Relaxed point defects in Cs2In2SiSe6 (I4/mcm)

Each is one defect in a periodic cell, named by the atoms that it adds and removes. Nearby atoms may have rearranged, and its site needn't be the most stable one. Unless it was free, the lattice is the bulk crystal's, which may come from another functional.

Cs in place of one Se atom (Cs13In12Se35Si6, charge +2, atomic moments summing to 0.6 μB), loosely relaxed in r2SCAN+rVV10:
66
Lattice="4.34 -4.34 -9.8029 -4.34 4.34 -9.8029 17.36 8.68 0" pbc="T T T"
Se 14.411 7.208 -19.429
In 8.586 4.256 -18.116
Cs 17.333 8.679 -17.352
Se 9.785 2.872 -16.253
Se 7.202 5.451 -16.249
Se 5.536 1.189 -16.138
Se 11.756 7.418 -15.896
Si 8.496 4.161 -14.859
Si 4.284 -0.062 -14.674
Si 13.079 8.735 -14.581
Se 7.172 2.834 -13.529
Se 9.769 5.433 -13.471
Se -1.261 3.072 -13.394
Se 5.597 -1.329 -13.294
Se 3.017 1.252 -13.294
Se 18.405 5.382 -13.204
Se 14.392 7.45 -13.224
Se 11.8 10.044 -13.217
Cs 8.666 0.016 -12.045
Cs 4.357 4.323 -12.036
Cs 12.925 4.524 -11.789
Cs 8.868 8.591 -11.787
Cs 17.388 8.617 -11.76
In 8.429 4.09 -11.647
In 4.335 -0.01 -11.427
In -0.054 4.28 -11.442
In 13.087 8.732 -11.375
In 17.222 4.202 -11.223
Se 2.908 7.249 -10.131
Se 10.049 2.869 -9.985
Se 7.209 5.712 -9.986
Se 14.416 1.404 -9.838
Se 5.808 1.463 -9.833
Se 1.308 2.818 -9.795
Se -1.519 5.638 -9.795
Se 11.555 7.207 -9.782
Se 2.953 -1.392 -9.7
Se 15.887 5.732 -9.627
Se 14.388 10.04 -9.56
In 9.583 5.245 -8.953
Cs 8.706 -0.259 -8.129
In 4.405 0.06 -8.123
In -0.163 4.171 -8.113
Cs 4.091 4.366 -8.123
In 17.37 4.352 -7.981
In 12.919 8.578 -8
Cs 13.131 4.12 -7.672
Cs 8.456 8.793 -7.674
Cs 17.363 8.648 -7.55
Se 10.344 6.007 -6.535
Se 5.797 -1.132 -6.255
Se 3.214 1.452 -6.254
Se -1.393 2.942 -6.17
Cs 7.434 3.074 -6.186
Se 18.694 5.673 -6.183
Se 14.167 7.219 -6.156
Se 11.561 9.826 -6.159
Si 4.414 0.068 -4.883
Si 12.816 8.475 -4.836
Si 9.865 5.528 -4.415
Se 10.281 3.395 -3.703
Se 7.73 5.938 -3.708
Se 5.668 1.323 -3.424
Se 11.499 7.162 -3.344
Cs 17.302 8.702 -1.957
In 8.738 4.401 -1.799

Cs in place of one Se atom (Cs13In12Se35Si6, charge -2, atomic moments summing to 0.6 μB), relaxed in r2SCAN+rVV10:
66
Lattice="4.34 -4.34 -9.8029 -4.34 4.34 -9.8029 17.36 8.68 0" pbc="T T T"
Se 2.838 1.265 -19.31
In 8.567 4.207 -18.023
Cs 0.089 -0.05 -17.275
Se 12.004 7.607 -16.319
Se 9.818 2.831 -16.204
Se 7.27 5.452 -16.151
Se 1.331 3.111 -15.897
Se 5.55 1.215 -15.804
Si 8.854 4.42 -14.806
Si 13.126 8.782 -14.732
Si 4.195 0.014 -14.33
Se 10.338 5.874 -14.072
Cs 4.431 4.284 -13.866
Se 2.6 1.262 -13.326
Se 18.536 5.635 -13.298
Se 14.278 7.406 -13.302
Se 11.787 10.042 -13.346
Se -1.354 3.036 -13.181
Se 7.796 3.365 -13.122
Se 5.449 -0.875 -12.666
Cs 8.764 8.599 -11.88
Cs 12.985 4.349 -11.824
Cs 17.172 8.589 -11.67
In 17.315 4.29 -11.424
In 12.988 8.72 -11.438
In 9.418 4.969 -11.321
In -0.111 4.249 -11.236
In 3.645 0.429 -10.928
Cs 6.912 1.919 -10.413
Se 2.847 7.166 -9.944
Se 14.406 1.338 -9.787
Se 15.918 5.739 -9.781
Se 11.557 7.228 -9.819
Se 14.392 10.138 -9.745
Se 1.282 2.775 -9.602
Se 7.09 5.587 -9.573
Se 2.608 -1.653 -9.489
Se 10.211 2.664 -9.482
Cs 4.192 4.253 -8.153
In 17.738 4.666 -8.216
In 4.4 0.024 -8.143
In 8.746 4.275 -8.143
In 12.941 8.654 -8.126
Cs 8.757 -0.253 -7.955
In -0.076 4.165 -7.853
Cs 8.491 8.631 -7.665
Cs 13.059 4.157 -7.606
Cs 17.321 8.651 -7.566
Se 10.014 5.647 -6.299
Se 7.421 2.975 -6.183
Se 14.233 7.359 -6.243
Se 11.61 9.903 -6.237
Se 3.069 1.323 -6.098
Se 18.869 5.8 -6.139
Se -1.214 2.849 -5.918
Si 8.746 4.362 -4.911
Si 12.935 8.641 -4.865
Si 4.329 0.009 -4.731
Cs 4.289 4.352 -4.282
Se 10.085 3.138 -3.517
Se 7.47 5.677 -3.538
Se 11.682 7.314 -3.47
Se 5.571 1.241 -3.219
Cs -0.051 0.184 -1.966
In 8.656 4.3 -1.677
Se 14.522 7.276 -0.034

Si in place of one Se atom (Cs12In12Se35Si7, charge -2), relaxed in r2SCAN+rVV10:
66
Lattice="4.34 -4.34 -9.8029 -4.34 4.34 -9.8029 17.36 8.68 0" pbc="T T T"
In 8.658 4.318 -17.954
Cs 0.007 0.119 -17.601
Se 5.584 1.24 -16.099
Se 9.977 3.055 -16.092
Se 7.396 5.636 -16.091
Se 11.726 7.386 -16.077
Si 4.278 -0.066 -14.693
Si 8.676 4.335 -14.703
Si 13.028 8.686 -14.704
Se 5.571 -1.34 -13.368
Se 3.001 1.229 -13.371
Se 7.367 3.024 -13.359
Se -1.355 2.984 -13.278
Se 9.947 5.607 -13.288
Se 18.657 5.635 -13.327
Se 14.331 7.407 -13.32
Se 11.747 9.992 -13.323
Cs 8.61 -0.062 -11.911
Cs 4.281 4.269 -11.913
Cs 13.007 4.346 -11.869
Cs 8.686 8.669 -11.87
Cs 0.12 0.004 -11.815
In 17.372 4.352 -11.465
In 13.068 8.731 -11.46
In 4.552 0.214 -11.354
In -0.037 4.298 -11.448
In 8.601 4.26 -11.441
Se 2.952 -1.389 -9.805
Se 14.432 1.411 -9.807
Si 6.002 1.66 -9.804
Se 1.443 2.906 -9.806
Se 18.747 2.889 -9.805
Se 10.159 2.958 -9.806
Se 15.91 5.726 -9.804
Se -1.428 5.776 -9.804
Se 7.3 5.819 -9.806
Se 2.905 7.245 -9.805
Se 11.639 7.3 -9.804
Se 14.482 10.144 -9.805
In 4.551 0.214 -8.255
In -0.036 4.297 -8.162
In 8.598 4.257 -8.172
In 17.372 4.35 -8.144
In 13.069 8.731 -8.149
Cs 0.12 0 -7.8
Cs 8.609 -0.063 -7.697
Cs 4.28 4.269 -7.696
Cs 13.009 4.347 -7.741
Cs 8.688 8.667 -7.741
Se -1.352 2.983 -6.33
Se 7.366 3.022 -6.252
Se 9.945 5.604 -6.325
Se 18.657 5.633 -6.283
Se 14.332 7.408 -6.289
Se 11.749 9.994 -6.287
Se 5.567 -1.341 -6.241
Se 2.997 1.228 -6.24
Si 4.274 -0.065 -4.917
Si 8.675 4.333 -4.909
Si 13.028 8.688 -4.906
Se 5.581 1.241 -3.511
Se 9.976 3.053 -3.519
Se 7.394 5.635 -3.52
Se 11.726 7.388 -3.533
Cs 0.005 0.122 -2.009
In 8.657 4.317 -1.658

In in place of one Se atom (Cs12In13Se35Si6, charge +1), relaxed in r2SCAN+rVV10:
66
Lattice="4.34 -4.34 -9.8029 -4.34 4.34 -9.8029 17.36 8.68 0" pbc="T T T"
Se 2.861 1.378 -19.447
In 8.674 4.336 -18.206
Cs 0.007 0.009 -17.379
Se 9.97 3.098 -16.285
Se 7.441 5.632 -16.281
Se 11.745 7.405 -16.059
Se 5.603 1.263 -15.956
Si 8.695 4.352 -14.84
Si 13.036 8.696 -14.67
Si 4.31 -0.028 -14.561
Se 7.417 3.077 -13.411
Se 9.964 5.619 -13.409
Se -1.317 3.03 -13.258
Se 18.632 5.614 -13.283
Se 14.332 7.406 -13.299
Se 11.746 9.991 -13.299
Se 5.599 -1.316 -13.177
Se 3.025 1.262 -13.175
Cs 12.966 4.317 -12.013
Cs 8.657 8.624 -12.016
Cs 8.589 0.075 -11.831
Cs 4.414 4.252 -11.831
Cs 17.348 8.623 -11.75
In 8.692 4.349 -11.484
In 17.341 4.321 -11.418
In 13.039 8.699 -11.432
In 4.327 -0.012 -11.304
In -0.149 4.197 -11.25
Se 14.326 1.305 -10.238
Se 2.871 7.213 -10.027
Se 18.788 2.931 -9.762
Se 15.953 5.77 -9.762
Se 11.601 7.262 -9.816
Se 5.791 1.448 -9.687
Se 10.066 2.953 -9.748
Se 7.295 5.726 -9.749
Se 14.446 10.108 -9.742
Se 2.948 -1.391 -9.586
Se 1.372 2.863 -9.646
In 17.395 4.375 -8.105
In 13.002 8.667 -8.111
In 4.394 0.048 -7.986
In -0.055 4.288 -7.983
In 8.754 4.414 -8.016
Cs 13.133 4.324 -7.887
Cs 8.663 8.791 -7.885
Cs 8.757 -0.081 -7.83
Cs 4.256 4.417 -7.834
Cs 0.009 0.011 -7.573
Se 10.375 6.031 -6.374
Se 18.678 5.659 -6.234
Se 14.289 7.371 -6.243
Se 11.707 9.952 -6.242
Se 5.749 -1.175 -6.1
Se 3.169 1.41 -6.104
Se -1.333 3.011 -6.117
In 6.847 2.51 -5.514
Si 8.95 4.61 -5.41
Si 12.999 8.661 -4.865
Si 4.365 0.025 -4.732
Se 9.708 2.874 -4.061
Se 7.214 5.374 -4.061
Se 11.708 7.368 -3.466
Se 5.599 1.258 -3.206
In 8.532 4.196 -2.046
Cs 17.298 8.668 -1.946

In in place of one Se atom (Cs12In13Se35Si6, charge +3), loosely relaxed in r2SCAN+rVV10:
66
Lattice="4.34 -4.34 -9.8029 -4.34 4.34 -9.8029 17.36 8.68 0" pbc="T T T"
Se 14.363 7.174 -19.463
In 8.595 4.251 -17.995
Cs 17.303 8.614 -17.43
Se 5.681 1.339 -16.147
Se 9.86 2.963 -16.103
Se 7.307 5.514 -16.102
Se 11.683 7.343 -15.901
Si 4.364 0.023 -14.802
Si 8.585 4.24 -14.682
Si 13.012 8.669 -14.58
Se 3.03 1.283 -13.438
Se -1.016 3.327 -13.416
Se 7.302 2.961 -13.288
Se 18.299 5.276 -13.321
Se 9.862 5.515 -13.268
Se 14.338 7.396 -13.226
Se 11.739 9.997 -13.225
Cs 8.643 0.046 -11.936
Cs 0.003 0.059 -11.876
Cs 4.383 4.305 -11.938
Cs 12.893 4.457 -11.756
Cs 8.798 8.549 -11.76
In 4.322 -0.021 -11.585
In 0.188 4.529 -11.507
In 8.576 4.233 -11.375
In 13.011 8.67 -11.376
In 17.327 4.311 -11.196
Se 5.767 1.426 -9.95
Se 2.893 7.232 -10.01
Se 2.898 -1.44 -9.905
Se 14.381 1.362 -9.858
Se 1.513 3.024 -9.91
Se 11.516 7.174 -9.829
Se 7.195 5.643 -9.651
Se 15.853 5.685 -9.657
Se 9.981 2.852 -9.646
Se 14.371 10.026 -9.623
In 4.34 0.005 -8.314
In 0.054 4.394 -8.214
In 12.885 8.535 -8.11
In 8.576 4.239 -7.957
In 17.3 4.28 -7.959
Cs 8.669 -0.04 -7.873
Cs 4.302 4.332 -7.879
Cs 13.054 4.108 -7.791
Cs 8.452 8.716 -7.793
Cs 17.299 8.623 -7.625
Se 10.219 5.882 -6.658
Se 5.714 -1.223 -6.446
Se 3.116 1.381 -6.445
Se -1.26 3.08 -6.405
Se 18.637 5.614 -6.18
Se 14.087 7.125 -6.241
Se 11.471 9.74 -6.244
In 7.612 3.277 -5.293
Si 4.516 0.179 -5.145
Si 12.711 8.367 -4.969
Si 9.875 5.536 -4.485
Se 5.912 1.571 -3.83
Se 10.108 3.313 -3.81
Se 7.652 5.773 -3.808
Se 1.285 3.028 -3.636
Se 11.383 7.038 -3.457
Cs 0.058 0.002 -2.071
In 8.677 4.339 -1.735
Se 3.025 1.514 -0.105

In in place of one Se atom (Cs12In13Se35Si6, charge -1), loosely relaxed in r2SCAN+rVV10:
66
Lattice="4.34 -4.34 -9.8029 -4.34 4.34 -9.8029 17.36 8.68 0" pbc="T T T"
In 8.684 4.338 -17.934
Cs -0.002 0.028 -17.521
Se 5.632 1.289 -16.093
Se 9.928 2.997 -16.069
Se 7.343 5.585 -16.071
Se 11.721 7.381 -16.1
Si 4.348 0.007 -14.695
Si 8.662 4.318 -14.686
Si 13.018 8.682 -14.727
Se 9.989 5.646 -13.378
Se 5.658 -1.271 -13.323
Se 3.069 1.316 -13.324
Se 7.392 3.049 -13.287
Se -1.243 3.099 -13.333
Se 18.658 5.64 -13.322
Se 14.324 7.408 -13.342
Se 11.741 9.986 -13.343
Cs 0.017 0.026 -11.866
Cs 8.755 0.071 -11.914
Cs 4.412 4.406 -11.91
Cs 13.028 4.372 -11.822
Cs 8.709 8.681 -11.826
In 4.379 0.038 -11.457
In 17.351 4.331 -11.474
In 13.035 8.7 -11.473
In 0.054 4.395 -11.42
In 8.736 4.39 -11.436
Se 10.179 2.919 -9.905
Se 7.266 5.828 -9.901
Se 2.968 -1.37 -9.769
Se 5.809 1.469 -9.832
Se 18.791 2.932 -9.813
Se 15.952 5.771 -9.813
Se 2.948 7.281 -9.834
Se 11.619 7.28 -9.821
Se 14.458 10.12 -9.806
Se 14.486 1.456 -9.71
Se 1.399 2.874 -9.743
Se -1.465 5.739 -9.744
In 8.339 3.986 -8.156
In 17.345 4.324 -8.16
In 13.027 8.688 -8.153
In 4.415 0.079 -8.135
In -0.03 4.308 -8.118
Cs 8.747 -0.047 -7.93
Cs 4.295 4.405 -7.929
Cs 0.025 0 -7.72
Cs 12.903 4.336 -7.701
Cs 8.678 8.56 -7.701
Se 9.841 5.499 -6.404
Se 5.667 -1.265 -6.275
Se 3.073 1.329 -6.274
Se 18.649 5.634 -6.306
Se 14.319 7.399 -6.288
Se 11.738 9.98 -6.287
Se -1.309 3.031 -6.235
In 6.871 2.537 -6.029
Si 4.388 0.048 -4.902
Si 8.611 4.279 -4.895
Si 13.023 8.684 -4.903
Se 5.698 1.358 -3.511
Se 10.071 3.122 -3.463
Se 7.474 5.739 -3.453
Se 11.723 7.383 -3.539
Cs 0.025 0.018 -2.064
In 8.757 4.408 -1.646

In in place of one Se atom (Cs12In13Se35Si6, charge -3), relaxed in r2SCAN+rVV10:
66
Lattice="4.34 -4.34 -9.8029 -4.34 4.34 -9.8029 17.36 8.68 0" pbc="T T T"
Se 2.856 1.356 -19.445
In 8.663 4.263 -18.091
Cs 0.032 0.059 -17.607
Se 10.003 2.965 -16.276
Se 7.337 5.447 -16.17
Se 11.763 7.43 -16.184
Se 5.596 1.439 -16.055
Se 1.11 2.876 -15.825
Si 8.755 4.23 -14.829
Si 13.102 8.717 -14.826
Si 4.398 0.148 -14.544
Se 10.098 5.615 -13.591
Se 7.583 2.946 -13.368
Se 18.625 5.555 -13.438
Se 14.414 7.429 -13.448
Se 5.823 -1.034 -13.248
Se 3.165 1.423 -13.185
Se -1.44 2.683 -13.016
Cs 4.463 4.724 -12.529
Cs 13.03 4.329 -11.968
Cs 8.914 8.698 -11.968
Cs 0.328 -0.108 -11.831
Cs 8.811 0.029 -11.588
In 17.328 4.271 -11.58
In 8.87 4.447 -11.553
In 13.178 8.755 -11.577
In 4.83 0.499 -11.169
In -0.156 4.116 -11.243
Se 7.356 6.003 -10.256
Se 10.256 2.919 -10.03
Se 3.048 7.23 -10.047
Se 11.72 7.286 -9.977
Se 15.919 5.706 -9.93
Se 3.139 -1.229 -9.784
Se 14.442 1.514 -9.808
Se 14.508 10.152 -9.838
Se 1.443 2.89 -9.625
In 5.167 2.735 -9.306
In 7.865 3.699 -8.513
In 17.389 4.355 -8.257
In 13.064 8.686 -8.258
In 0.027 4.319 -8.001
In 4.451 0.286 -7.912
Cs 8.652 8.574 -7.923
Cs 17.342 8.665 -7.899
Cs 8.476 -0.079 -7.714
Cs 12.729 4.282 -7.697
Se 9.397 5.32 -6.846
Se 18.7 5.671 -6.423
Se 14.291 7.326 -6.394
Se 11.712 9.919 -6.397
Se -1.231 3.082 -6.082
Se 2.582 0.828 -5.918
Cs 4.304 4.019 -5.755
Se 7.451 2.448 -5.655
Si 8.63 4.211 -5.039
Si 12.991 8.614 -5.016
Si 4.063 -0.303 -4.681
Se 10.322 3.482 -3.657
Se 7.398 5.635 -3.665
Se 11.703 7.302 -3.657
Se 16.223 5.724 -3.623
Se 5.276 1.136 -3.322
Cs 0.06 0.32 -2.176
In 8.791 4.46 -1.794
Se 14.466 7.266 -0.112

In in place of one Se atom (Cs12In13Se35Si6, charge +2, atomic moments summing to 0.6 μB), loosely relaxed in r2SCAN+rVV10:
66
Lattice="4.34 -4.34 -9.8029 -4.34 4.34 -9.8029 17.36 8.68 0" pbc="T T T"
Se 14.363 7.18 -19.496
In 8.604 4.266 -18.041
Cs 17.328 8.643 -17.476
Se 5.644 1.3 -16.151
Se 9.842 2.947 -16.152
Se 7.287 5.5 -16.148
Se 11.696 7.356 -15.933
Si 4.353 0.009 -14.76
Si 8.581 4.237 -14.728
Si 13.024 8.685 -14.614
Se 5.638 -1.294 -13.386
Se 3.053 1.296 -13.384
Se -1.246 3.094 -13.382
Se 9.876 5.532 -13.354
Se 7.311 2.966 -13.315
Se 18.352 5.33 -13.305
Se 14.344 7.413 -13.254
Se 11.749 10.006 -13.256
Cs 0.027 0.003 -11.871
Cs 8.662 0.019 -11.927
Cs 4.365 4.322 -11.926
Cs 12.9 4.489 -11.741
Cs 8.824 8.558 -11.743
In 4.332 -0.013 -11.524
In 0.015 4.353 -11.49
In 8.611 4.265 -11.427
In 13.034 8.7 -11.4
In 17.294 4.283 -11.245
Se 2.935 7.275 -10.082
Se 2.908 -1.436 -9.855
Se 5.762 1.415 -9.871
Se 1.418 2.919 -9.851
Se -1.418 5.756 -9.85
Se 14.419 1.401 -9.85
Se 10.053 2.887 -9.752
Se 7.235 5.704 -9.751
Se 11.558 7.223 -9.825
Se 15.854 5.694 -9.691
Se 14.41 10.069 -9.67
In 4.339 -0.013 -8.216
In -0.013 4.324 -8.182
In 12.935 8.593 -8.123
In 8.589 4.24 -8.003
In 17.301 4.289 -8.002
Cs 8.63 -0.05 -7.895
Cs 4.294 4.285 -7.898
Cs 13.059 4.133 -7.769
Cs 8.475 8.721 -7.772
Cs 17.329 8.65 -7.674
Se 10.302 5.962 -6.695
Se 5.666 -1.264 -6.34
Se 3.084 1.321 -6.345
Se -1.297 3.041 -6.309
Se 14.16 7.202 -6.262
Se 11.543 9.818 -6.262
Se 18.64 5.621 -6.231
In 7.58 3.251 -5.283
Si 4.372 0.029 -4.983
Si 12.78 8.438 -4.982
Si 9.93 5.592 -4.539
Se 10.219 3.414 -3.822
Se 7.752 5.89 -3.823
Se 5.684 1.341 -3.584
Se 11.461 7.119 -3.492
Cs 0.002 0.026 -2.065
In 8.739 4.408 -1.787

In in place of one Se atom (Cs12In13Se35Si6, charge -2, atomic moments summing to 0.4 μB), relaxed in r2SCAN+rVV10:
66
Lattice="4.34 -4.34 -9.8029 -4.34 4.34 -9.8029 17.36 8.68 0" pbc="T T T"
In 8.662 4.277 -18.083
Cs 0.054 0.031 -17.572
Se 10.011 2.983 -16.272
Se 7.347 5.475 -16.167
Se 11.746 7.436 -16.177
Se 5.611 1.431 -16.06
Se 1.116 2.94 -15.878
Si 8.746 4.238 -14.833
Si 13.098 8.714 -14.823
Si 4.397 0.14 -14.576
Se 10.078 5.602 -13.558
Se 14.407 7.419 -13.45
Se 7.547 2.947 -13.386
Se 18.626 5.54 -13.438
Se 3.114 1.427 -13.254
Se 5.8 -1.016 -13.227
Se -1.376 2.712 -13.01
Cs 4.431 4.662 -12.348
Cs 12.999 4.316 -11.953
Cs 8.894 8.703 -11.991
Cs 0.292 -0.129 -11.819
Cs 8.774 0.013 -11.598
In 17.316 4.264 -11.582
In 8.801 4.438 -11.575
In 13.163 8.738 -11.579
In 4.732 0.537 -11.259
In -0.07 4.147 -11.256
Se 7.338 5.999 -10.197
Se 3.014 7.228 -10.007
Se 11.693 7.278 -9.982
Se 10.095 2.931 -9.928
Se 15.918 5.704 -9.927
Se 3.195 -1.168 -9.78
Se 14.412 1.512 -9.837
Se 14.501 10.133 -9.841
Se -1.441 5.676 -9.653
Se 1.516 2.89 -9.642
In 5.565 2.418 -9.279
In 7.914 3.849 -8.469
In 17.382 4.348 -8.253
In 13.048 8.667 -8.261
In 0.075 4.301 -8.019
In 4.346 0.31 -7.864
Cs 8.652 8.645 -7.933
Cs 17.318 8.659 -7.887
Cs 8.54 -0.109 -7.731
Cs 12.749 4.293 -7.725
Se 9.422 5.406 -6.8
Se 18.704 5.659 -6.425
Se 14.277 7.312 -6.393
Se 11.712 9.915 -6.399
Se -1.193 3.056 -6.108
Se 2.574 0.863 -5.889
Se 7.464 2.524 -5.845
Cs 4.294 4.032 -5.813
Si 8.625 4.236 -5.036
Si 12.984 8.606 -5.018
Si 4.097 -0.268 -4.675
Se 7.355 5.604 -3.653
Se 11.683 7.305 -3.655
Se 10.259 3.408 -3.648
Se 16.227 5.727 -3.623
Se 5.336 1.177 -3.358
Cs 0.067 0.286 -2.158
In 8.757 4.425 -1.785
Se 14.468 7.275 -0.113

In in place of one Cs atom (Cs11In13Se36Si6, charge +2), relaxed in r2SCAN+rVV10:
66
Lattice="4.34 -4.34 -9.8029 -4.34 4.34 -9.8029 17.36 8.68 0" pbc="T T T"
In 8.678 4.348 -17.962
Se 5.364 1.322 -16.1
Se 1.097 2.524 -16.123
Se 9.97 3.05 -16.097
Se 7.395 5.642 -16.089
Se 16.273 6.149 -16.129
Se 11.992 7.363 -16.099
In 17.354 8.681 -16.139
Si 4.035 0.106 -14.719
Si 8.684 4.343 -14.716
Si 13.333 8.578 -14.726
Se -1.408 2.836 -13.271
Se 7.39 3.04 -13.339
Se 9.983 5.642 -13.34
Se 18.78 5.832 -13.275
Se 2.86 1.333 -13.228
Se 14.518 7.352 -13.241
Cs 8.69 -0.117 -12.152
Cs 8.673 8.795 -12.155
Cs 4.405 4.318 -11.768
Cs 12.971 4.373 -11.776
In 4.191 -0.17 -11.521
Cs 0.01 -0.005 -11.526
In -0.011 4.207 -11.492
In 8.687 4.342 -11.476
In 17.379 4.463 -11.501
In 13.189 8.851 -11.526
Se 5.696 1.137 -9.85
Se 11.679 7.545 -9.859
Se 14.609 10.281 -9.854
Se 2.771 -1.604 -9.85
Se 14.459 1.427 -9.814
Se 10.095 2.923 -9.812
Se 7.271 5.763 -9.818
Se 2.899 7.266 -9.812
Se 16.079 5.765 -9.658
Se 1.283 2.912 -9.643
In 4.268 -0.287 -8.237
In 17.574 4.184 -8.248
In 8.676 4.342 -8.151
In -0.227 4.488 -8.24
In 13.108 8.966 -8.243
Cs 8.671 0.074 -7.812
Cs 8.692 8.613 -7.823
Cs 4.255 4.344 -7.666
Cs 13.095 4.349 -7.676
Cs 0.008 -0.001 -7.491
Se -1.8 3.278 -6.381
Se 19.157 5.405 -6.396
Se 3.168 1.062 -6.317
Se 7.351 3.073 -6.287
Se 10.002 5.615 -6.29
Se 14.208 7.614 -6.326
Si 4.252 -0.328 -4.883
Si 8.677 4.346 -4.911
Si 13.121 8.999 -4.891
Se 0.95 2.947 -3.765
Se 16.42 5.735 -3.766
Se 5.703 0.908 -3.66
Se 11.668 7.762 -3.671
Se 9.935 3.024 -3.531
Se 7.42 5.669 -3.532
Cs 0.004 0 -1.853
In 8.678 4.347 -1.661
Se 2.921 1.518 -0.237
Se 14.442 7.157 -0.237

In in place of one Cs atom (Cs11In13Se36Si6, charge +1, atomic moments summing to 0.6 μB), relaxed in r2SCAN+rVV10:
66
Lattice="4.34 -4.34 -9.8029 -4.34 4.34 -9.8029 17.36 8.68 0" pbc="T T T"
In 8.682 4.342 -17.983
Se 1.153 2.66 -16.169
Se 16.214 6.02 -16.174
Se 5.427 1.284 -16.095
Se 9.98 3.056 -16.115
Se 7.387 5.628 -16.113
Se 11.938 7.398 -16.098
In -0.001 0.001 -15.536
Si 4.075 0.027 -14.755
Si 13.291 8.656 -14.76
Si 8.683 4.341 -14.735
Se 7.389 3.039 -13.358
Se 9.977 5.642 -13.358
Se 2.84 1.278 -13.301
Se -1.321 2.873 -13.302
Se 18.689 5.808 -13.305
Se 14.531 7.407 -13.308
Cs 8.668 -0.093 -12.11
Cs 8.695 8.775 -12.117
Cs 4.383 4.283 -11.819
Cs 12.986 4.399 -11.825
In 4.177 -0.127 -11.519
Cs 0.006 -0.003 -11.492
In 0.035 4.246 -11.507
In 8.682 4.341 -11.495
In 17.332 4.433 -11.512
In 13.192 8.811 -11.525
Se 5.673 1.219 -9.864
Se 11.696 7.463 -9.871
Se 2.777 -1.553 -9.838
Se 14.458 1.422 -9.834
Se 10.092 2.917 -9.834
Se 7.273 5.765 -9.835
Se 2.905 7.261 -9.831
Se 14.592 10.235 -9.843
Se 1.343 2.924 -9.686
Se 16.023 5.755 -9.691
In 4.268 -0.225 -8.222
In 17.552 4.229 -8.238
In 8.681 4.34 -8.171
In -0.187 4.45 -8.233
In 13.1 8.907 -8.228
Cs 8.643 0.029 -7.799
Cs 8.723 8.651 -7.805
Cs 4.274 4.33 -7.705
Cs 13.089 4.354 -7.709
Cs 0.004 0.002 -7.479
Se -1.692 3.219 -6.415
Se 19.057 5.464 -6.421
Se 3.152 1.124 -6.298
Se 7.36 3.067 -6.309
Se 10.001 5.615 -6.31
Se 14.216 7.557 -6.304
Si 4.333 -0.256 -4.922
Si 8.68 4.341 -4.929
Si 13.036 8.937 -4.927
Se 1.007 2.957 -3.693
Se 16.361 5.727 -3.698
Se 11.648 7.658 -3.651
Se 5.72 1.021 -3.644
Se 9.938 3.02 -3.548
Se 7.421 5.662 -3.548
Cs 0.003 0.001 -1.807
In 8.68 4.341 -1.68
Se 2.956 1.506 -0.215
Se 14.41 7.172 -0.22
